Relaxed structures from a DFT study of one W atom on free-standing monolayer 1T-SnS2 with two S vacancies, one in each face and as close as they can be

They can include metastable forms and reference structures, such as a clean host or a free molecule. Learned potentials proposed many of the starting structures, and made any amorphous part.

A slab (S30Sn16W), relaxed in r2SCAN+rVV10:
47
Lattice="14.6204 0 0 -7.3102 12.6617 0 0 0 17" pbc="T T F"
S 11.824 2.768 6.051
S 2.564 12.047 6.051
S 1.011 2.73 6.221
S 4.498 8.768 6.224
S -1 5.862 6.31
S 0.781 8.946 6.311
S 4.513 2.615 6.443
S 2.683 5.792 6.369
S 6.349 5.795 6.445
S 9.878 5.949 6.388
S -1.163 12.143 6.388
S 8.257 2.574 6.498
S -2.994 9.07 6.473
S 7.929 9.429 6.738
S -5.155 12.089 6.738
Sn 13.65 1.602 7.252
Sn 4.485 11.048 7.255
Sn 11.783 4.73 7.692
Sn 0.844 11.104 7.693
Sn 0.815 4.76 7.769
Sn -1.02 7.929 7.825
Sn 2.641 7.924 7.772
W 7.29 11.573 7.788
Sn 2.653 1.603 7.902
Sn 6.356 1.572 7.88
Sn 4.496 4.744 7.88
Sn 8.174 4.721 7.882
Sn 6.296 7.91 7.907
Sn 10.127 1.495 7.986
Sn 9.934 7.957 7.998
Sn -2.872 11.09 8.001
S -1.006 3.445 9.044
S 2.868 10.159 9.046
S 8.047 0.406 9.314
S 2.612 3.713 9.316
S 10.028 3.842 9.315
S -2.769 6.766 9.262
S 0.844 6.852 9.262
S 4.447 6.891 9.318
S -0.885 10.025 9.263
S 4.452 0.54 9.381
S 6.314 3.694 9.355
S 8.115 6.886 9.383
S 0.723 0.4 9.518
S 6.37 10.183 9.517
S -4.285 9.814 9.713
Sn -6.233 10.937 10.95

A slab (S30Sn16W, net moment 2 μB), relaxed in r2SCAN+rVV10:
47
Lattice="14.6204 0 0 -7.3102 12.6617 0 0 0 17" pbc="T T F"
S 0.93 2.552 6.756
S -2.521 9.052 6.927
S -4.495 11.945 6.883
S 10.013 5.491 6.979
S -0.925 5.702 6.986
S 6.435 11.851 7
S 2.861 5.709 7.127
S 1.038 8.907 7.087
S 8.245 2.536 7.213
S 6.412 5.786 7.249
S 2.84 12.044 7.242
S -0.863 12.096 7.209
S 4.574 2.528 7.285
S 11.964 2.464 7.281
S 4.762 8.843 7.28
W 0.967 0.365 7.466
Sn 9.882 8.017 8.152
Sn 0.914 4.63 8.424
Sn -0.921 7.833 8.43
Sn 11.834 4.74 8.499
Sn 8.282 4.696 8.643
Sn 2.742 7.809 8.6
Sn -2.669 10.939 8.614
Sn 0.971 10.974 8.63
Sn 6.488 1.501 8.704
Sn 10.066 1.512 8.69
Sn 4.612 4.659 8.677
Sn 4.643 10.947 8.728
Sn 2.931 1.576 8.933
Sn 13.621 1.601 8.969
Sn 6.324 7.716 8.963
S -2.897 6.921 9.761
S 0.856 6.72 9.928
S -0.834 9.878 10.029
S 6.44 3.619 10.135
S 10.111 3.64 10.102
S -0.904 3.781 10.099
S 2.772 9.895 10.111
S -4.418 9.99 10.092
S 4.68 0.367 10.191
S 8.301 0.411 10.156
S 11.882 0.368 10.244
S 2.703 3.684 10.159
S 4.453 6.706 10.225
S 8.22 6.731 10.155
S 6.438 9.908 10.195
Sn -6.261 11.733 10.179

A slab (S30Sn16W, net moment 2 μB), relaxed in r2SCAN+rVV10:
47
Lattice="14.6204 0 0 -7.3102 12.6617 0 0 0 17" pbc="T T F"
S 0.931 2.302 6.513
S -4.467 11.914 6.994
S 6.373 11.931 6.994
S 10.003 5.572 7.1
S -1.033 5.822 7.052
S -2.549 9.07 7.094
S 2.973 5.836 7.217
S 1.052 8.938 7.205
S 8.247 2.549 7.282
S 11.97 2.519 7.34
S -0.847 12.127 7.302
S 2.828 12.082 7.306
S 4.543 2.545 7.371
S 6.404 5.782 7.382
S 4.823 8.837 7.445
W 0.955 0.376 7.547
Sn 9.9 7.948 8.235
Sn 0.912 4.666 8.423
Sn 11.854 4.781 8.622
Sn -0.914 7.86 8.561
Sn 2.738 7.832 8.737
Sn 0.986 11.011 8.721
Sn 6.483 1.526 8.779
Sn 10.07 1.542 8.754
Sn 4.574 4.659 8.812
Sn 8.263 4.693 8.758
Sn -2.643 10.978 8.757
Sn 4.652 11.003 8.784
Sn 2.919 1.618 9.042
Sn 13.618 1.677 9.033
Sn 6.286 7.651 9.122
Sn -6.21 11.083 9.536
S -2.922 6.964 9.9
S 0.851 6.738 10.02
S 8.311 0.449 10.236
S 6.429 3.613 10.241
S 10.106 3.657 10.184
S -0.992 3.781 10.243
S -0.809 9.91 10.153
S 2.809 9.935 10.208
S 4.681 0.421 10.285
S 11.914 0.426 10.309
S 2.777 3.664 10.33
S 8.229 6.761 10.274
S 4.428 6.72 10.399
S 6.462 9.892 10.416
S -4.315 10.025 10.487

A slab (S30Sn16W, net moment 2 μB), relaxed in r2SCAN+rVV10:
47
Lattice="14.6204 0 0 -7.3102 12.6617 0 0 0 17" pbc="T T F"
S 4.553 8.868 6.139
S 2.499 12.035 6.057
S 0.948 2.616 6.23
S 4.721 2.654 6.173
S 11.972 2.688 6.206
S 2.739 5.75 6.219
S 6.441 5.713 6.228
S 0.801 8.92 6.238
S -0.958 5.821 6.265
S 10.042 5.813 6.333
S 8.361 2.525 6.436
S 8.218 9.025 6.414
S -2.865 9.083 6.42
S -1.129 12.105 6.384
S -5.103 12.105 7.081
Sn 4.277 11.003 7.351
Sn 2.955 1.722 7.549
Sn -0.909 1.645 7.616
Sn 6.471 7.841 7.594
Sn 2.674 7.874 7.649
Sn 11.853 4.734 7.743
Sn 0.882 4.772 7.686
Sn 4.623 4.769 7.697
Sn 0.8 11.041 7.695
Sn 6.495 1.532 7.838
Sn 8.29 4.688 7.798
Sn -0.992 7.904 7.769
Sn 9.94 7.958 7.838
Sn 10.209 1.444 7.96
Sn -2.823 11.05 8.044
S 2.738 3.657 9.129
S 4.573 6.91 9.104
S 2.698 9.99 9.061
S -0.854 3.632 9.17
S 6.383 3.697 9.213
S -2.749 6.801 9.232
S 0.935 6.819 9.178
S 8.143 6.788 9.249
W 5.962 12.043 9.206
S 8.167 0.363 9.306
S 4.556 0.658 9.297
S 10.102 3.729 9.307
S -0.871 9.975 9.286
S -4.432 9.846 9.627
S 6.539 9.969 9.577
Sn -5.783 12.055 9.655
S 12.579 0.356 10.943

A slab (S30Sn16W, net moment 2 μB), relaxed in r2SCAN+rVV10:
47
Lattice="14.6204 0 0 -7.3102 12.6617 0 0 0 17" pbc="T T F"
S 0.836 2.76 5.845
S 2.823 5.778 6.072
S 4.679 8.877 6.094
S 4.779 2.534 6.157
S 11.793 2.695 6.176
S 6.514 5.635 6.161
S -0.964 5.905 6.171
S 2.762 12.103 6.216
S 10.03 5.889 6.344
S 0.905 8.977 6.253
S 8.317 2.534 6.428
S -0.959 12.019 6.478
S -2.839 9.195 6.572
S 8.206 9.196 6.693
Sn 2.775 1.355 7.304
Sn -0.867 1.701 7.299
Sn 4.586 10.976 7.424
Sn 0.947 4.712 7.457
Sn 6.5 7.704 7.507
Sn 4.601 4.618 7.583
Sn 2.776 7.843 7.577
Sn -2.74 4.772 7.688
Sn 8.288 4.673 7.812
Sn -0.868 7.864 7.772
Sn 1.024 11.057 7.77
Sn 6.444 1.501 7.857
Sn 9.982 7.953 7.921
Sn 10.126 1.562 7.959
Sn -2.473 10.963 8.331
S 2.72 3.489 8.856
S -0.823 3.629 8.958
S 4.635 6.825 9.005
S 1.044 6.712 9.066
S 2.939 9.935 9.056
S 6.37 3.667 9.208
S -2.673 6.793 9.227
W 6.336 12.238 9.199
S 8.195 0.386 9.342
S 4.6 0.495 9.348
S 10.117 3.829 9.307
S 8.14 6.795 9.271
S -0.581 9.85 9.42
S -4.235 9.799 9.723
S 11.834 0.623 9.807
S 0.901 0.544 9.963
S 6.412 10.159 10.063
Sn -6.018 10.962 11.155

A slab (S30Sn16W, net moment 2 μB), relaxed in r2SCAN+rVV10:
47
Lattice="14.6204 0 0 -7.3102 12.6617 0 0 0 17" pbc="T T F"
S 4.296 8.746 6.597
S 6.923 12.292 6.685
S 0.829 2.716 6.763
S 11.758 2.777 6.751
S 2.691 12.129 6.815
S 4.726 2.606 6.902
S 2.723 5.678 6.871
S 6.442 5.801 6.926
S 8.213 2.653 6.984
S -0.95 5.869 7.001
S 0.814 8.948 7.002
S 8.724 9.374 7.026
S 10.077 5.973 7.074
S -0.978 12.05 7.183
S -2.722 9.132 7.352
Sn 13.562 1.709 8.019
Sn 2.782 1.393 8.14
W 7.184 10.571 8.13
Sn 4.458 10.89 8.072
Sn 10.077 1.6 8.341
Sn 2.714 7.814 8.268
Sn 6.252 7.908 8.289
Sn 0.936 4.671 8.361
Sn 4.572 4.671 8.365
Sn -2.749 4.807 8.435
Sn 6.45 1.577 8.522
Sn 8.253 4.808 8.456
Sn 1.005 11.05 8.455
Sn -0.861 7.864 8.593
Sn -4.531 7.991 8.755
Sn -2.422 11.005 9.076
S 12.01 0.547 9.596
S 2.746 3.476 9.726
S -0.888 3.561 9.768
S 4.528 6.812 9.794
S 2.887 9.951 9.773
S 8.385 0.511 9.891
S 6.418 3.734 9.9
S 10.089 3.687 9.86
S 1.019 6.74 9.884
S 8.186 6.899 9.933
S 4.768 0.555 10.13
S -2.673 6.789 10.072
S -0.544 9.918 10.197
Sn -6.024 11.95 10.244
S -4.269 10.013 10.403
S 6.712 10.354 10.391

A slab (S30Sn16W, net moment 2 μB), relaxed in r2SCAN+rVV10:
47
Lattice="14.6204 0 0 -7.3102 12.6617 0 0 0 17" pbc="T T F"
S 6.747 11.815 5.977
S 2.604 12.303 7.41
S 12.004 2.702 7.548
S 4.561 8.85 7.486
S 8.233 2.721 7.626
S 0.891 9.022 7.643
S 8.173 9.06 7.599
S 4.574 2.781 7.703
S 6.376 5.784 7.663
S 10.104 5.894 7.652
S -2.764 9.064 7.749
S -1.028 12.233 7.681
S 2.673 5.768 7.823
S -0.76 5.863 7.79
W 7.414 11.309 7.933
S -5.038 12.01 8.212
Sn 4.608 11.269 8.616
Sn 13.749 1.406 8.916
Sn 10.085 1.669 9.023
Sn 6.434 7.924 9.024
Sn 0.944 11.191 9.011
Sn 6.39 1.673 9.125
Sn 2.641 1.89 9.124
Sn -2.659 4.786 9.08
Sn 8.275 4.807 9.102
Sn 2.812 8.046 9.073
Sn -4.573 7.989 9.178
Sn -0.911 8.028 9.174
Sn 4.622 4.841 9.259
Sn -2.728 11.15 9.305
Sn 0.998 5.027 9.56
S 6.727 10.308 10.215
S 2.962 10.244 10.327
S 11.881 0.633 10.442
S 8.254 0.602 10.508
S -0.778 3.566 10.503
S 10.134 3.743 10.524
S 4.466 0.716 10.6
S 6.474 3.747 10.632
S -2.682 6.86 10.598
S 8.257 6.891 10.582
S 4.649 7.035 10.597
S -0.777 10.16 10.612
S 0.973 7.167 10.752
S 2.855 3.938 10.872
S -4.265 9.844 10.962
Sn -5.964 11.681 11.023
